Relaxed structures: P4/nmm PrOCl(001) on Fd-3m ZnRh2O4(100)

2 cells of PrOCl(001) on 1 of ZnRh2O4(100), with [1-10] along [011]; the film is strained by +4.5% and +4.5% in the plane and −5.1% along its normal. The learned potential PET-MAD placed the film on the substrate, for up to three pairs of terminations. DFT then relaxed up to 6 Å on each side of the interface, with the rest of the substrate held and the rest of the film rigid, and the same atoms of each slab alone.

The interface (12 Cl, 56 O, 12 Pr, 22 Rh and 11 Zn atoms), relaxed in r2SCAN+rVV10:
113
Lattice="6.0143 0 0 0 6.0143 0 0 0 56" pbc="T T F"
O 1.665 3.435 6.751
Rh 0.313 4.628 7.097
O 4.829 5.679 7.205
Zn 2.681 2.93 8.202
O 6.008 1.282 9.125
O 0.009 4.556 9.089
Rh 1.445 5.937 9.121
Rh 4.527 5.96 9.076
O 2.981 1.316 9.164
O 2.994 4.582 9.224
Zn 5.99 2.848 10.209
O 1.644 0.003 11.179
O 4.38 0.005 11.174
Rh 3.003 1.497 11.235
Rh 3.007 4.51 11.245
O 1.618 3.003 11.326
O 4.376 3.005 11.329
Zn 6.002 0 12.296
O 3.007 1.62 13.283
O 3.007 4.395 13.283
O 0 1.62 13.447
Rh 1.504 3.007 13.365
Rh 4.511 3.007 13.365
O 0 4.395 13.447
Zn 3.007 0 14.428
O 1.388 3.007 15.409
O 4.627 3.007 15.409
Rh 0 1.504 15.491
Rh 0 4.511 15.491
O 1.388 0 15.573
O 4.627 0 15.573
Zn 3.007 3.007 16.554
O 0 1.388 17.535
O 0 4.627 17.535
Rh 1.504 0 17.617
Rh 4.511 0 17.617
O 3.007 1.388 17.7
O 3.007 4.627 17.7
Zn 0 3.007 18.681
O 1.62 0 19.662
O 4.395 0 19.662
Rh 3.007 1.504 19.744
Rh 3.007 4.511 19.744
O 1.62 3.007 19.826
O 4.395 3.007 19.826
Zn 0 0 20.807
O 3.007 1.62 21.788
O 3.007 4.395 21.788
Rh 1.504 3.007 21.87
Rh 4.511 3.007 21.87
O 0 1.62 21.952
O 0 4.395 21.952
Zn 3.007 0 22.933
O 1.388 3.007 23.915
O 4.627 3.007 23.915
Rh 0 1.504 23.997
Rh 0 4.511 23.997
O 1.388 0 24.079
O 4.627 0 24.079
Zn 3.014 3.018 25.087
O 0.008 1.362 26.015
O 0.01 4.652 26.027
Rh 1.519 0.004 26.144
Rh 4.503 0.001 26.124
O 2.982 1.393 26.231
O 3.007 4.62 26.291
Zn 0.191 3.002 27.045
O 4.44 0.012 28.133
O 4.441 3.099 28.13
O 1.702 0.055 28.197
Rh 3.116 1.58 28.277
O 1.657 2.992 28.339
Rh 3.028 4.532 28.352
Zn 0.059 5.712 29.148
Rh 5.549 2.449 29.656
O 3.873 1.689 30.15
O 0.053 4.209 30.267
Cl 3.083 4.659 30.773
Cl 0.734 1.245 31.274
Pr 3.591 1.306 32.513
Pr 0.603 4.316 32.545
O 2.112 2.817 33.636
O 5.084 2.818 33.6
O 5.082 5.812 33.617
O 2.101 5.828 33.656
Pr 0.584 1.312 34.736
Pr 3.6 4.32 34.761
Cl 3.596 1.313 36.048
Cl 0.588 4.32 36.048
Cl 0.588 1.312 37.737
Cl 3.595 4.319 37.737
Pr 3.592 1.314 39.026
Pr 0.585 4.321 39.026
O 2.089 2.818 40.122
O 5.094 2.818 40.121
O 2.087 5.825 40.121
O 5.096 5.825 40.122
Pr 0.587 1.317 41.216
Pr 3.594 4.324 41.216
Cl 3.596 1.313 42.506
Cl 0.588 4.32 42.506
Cl 0.588 1.312 44.194
Cl 3.595 4.319 44.194
Pr 3.594 1.315 45.539
Pr 0.587 4.322 45.539
O 2.093 2.816 46.66
O 5.098 2.818 46.658
O 2.091 5.825 46.658
O 5.1 5.823 46.66
Pr 0.589 1.318 47.79
Pr 3.596 4.325 47.79
Cl 3.592 1.304 49.158
Cl 0.585 4.311 49.158

The strained slab of P4/nmm PrOCl(001) alone (12 Cl, 12 O and 12 Pr atoms), relaxed in r2SCAN+rVV10:
36
Lattice="6.0143 0 0 0 6.0143 0 0 0 32" pbc="T T F"
Cl 0.573 1.329 7.047
Cl 3.58 4.336 7.047
Pr 3.581 1.334 8.415
Pr 0.574 4.341 8.415
O 2.077 2.836 9.521
O 5.084 2.836 9.521
O 2.077 5.843 9.521
O 5.084 5.843 9.521
Pr 0.573 1.333 10.622
Pr 3.581 4.34 10.622
Cl 3.581 1.332 11.924
Cl 0.574 4.339 11.924
Cl 0.573 1.331 13.613
Cl 3.58 4.338 13.613
Pr 3.578 1.333 14.902
Pr 0.57 4.34 14.902
O 2.074 2.836 15.998
O 5.079 2.836 15.997
O 2.072 5.843 15.997
O 5.081 5.843 15.998
Pr 0.572 1.335 17.092
Pr 3.579 4.343 17.092
Cl 3.581 1.332 18.382
Cl 0.574 4.339 18.382
Cl 0.573 1.331 20.07
Cl 3.58 4.338 20.07
Pr 3.58 1.333 21.415
Pr 0.572 4.34 21.415
O 2.078 2.835 22.535
O 5.083 2.836 22.534
O 2.076 5.843 22.534
O 5.085 5.842 22.535
Pr 0.574 1.336 23.666
Pr 3.581 4.343 23.666
Cl 3.577 1.322 25.034
Cl 0.57 4.329 25.034
